Relaxed surfaces of PdAu2Zn (I4/mmm)

Miller indices refer to the conventional cell with roughly a = 4.1 Å, c = 15.9 Å. A slab's termination, or an adsorbate's site, needn't be the most stable one. Unless it was free, the lattice is the bulk crystal's, which may come from another functional.

A (001) slab (4 Au, 2 Pd and 2 Zn atoms), relaxed in RPBE with the first 4 atoms held:
8
Lattice="4.098 0 0 0 4.098 0 0 0 20.258" pbc="T T F"
Au 0 0 5.91
Zn 2.049 2.049 6.112
Pd 2.049 0 7.839
Pd 0 2.049 7.839
Zn 2.049 2.049 9.656
Au 0 0 9.791
Au 2.049 0 11.796
Au 0 2.049 11.796

A (001) slab with OH added as an adsorbate (8 Au, 1 H, 1 O, 4 Pd and 4 Zn atoms), relaxed in RPBE with the first 8 atoms held:
18
Lattice="4.098 4.098 0 -4.098 4.098 0 0 0 20.258" pbc="T T F"
Au 0 2.049 5.962
Au -2.049 4.098 5.962
Au 2.049 4.098 5.962
Au 0 6.147 5.962
Au 0 0 7.97
Au 0 4.098 7.97
Zn -2.049 2.049 8.089
Zn 2.049 2.049 8.089
Pd 0.033 2.038 9.922
Pd -2.057 4.129 9.913
Pd 2.075 4.098 9.91
Pd 0.001 6.172 9.906
Zn -2.033 2.058 11.597
Zn 2.015 2.018 11.796
Au -0.006 4.11 11.785
Au -3.986 4.168 11.926
O 2.792 2.979 13.358
H -0.769 6.49 13.919

A (001) slab with OH added as an adsorbate (8 Au, 1 H, 1 O, 4 Pd and 4 Zn atoms), relaxed in RPBE with the first 8 atoms held:
18
Lattice="4.098 4.098 0 -4.098 4.098 0 0 0 20.258" pbc="T T F"
Au 0 2.049 5.962
Au -2.049 4.098 5.962
Au 2.049 4.098 5.962
Au 0 6.147 5.962
Au 0 0 7.97
Au 0 4.098 7.97
Zn -2.049 2.049 8.089
Zn 2.049 2.049 8.089
Pd 0.015 2.033 9.917
Pd -2.049 4.09 9.896
Pd 2.049 4.076 9.928
Pd -0.015 6.131 9.917
Zn 2.049 6.131 11.612
Zn 2.049 2.138 11.766
Au 0.034 4.048 11.861
Au -0.034 8.146 11.861
O -2.049 5.029 13.305
H -2.049 5.457 14.181
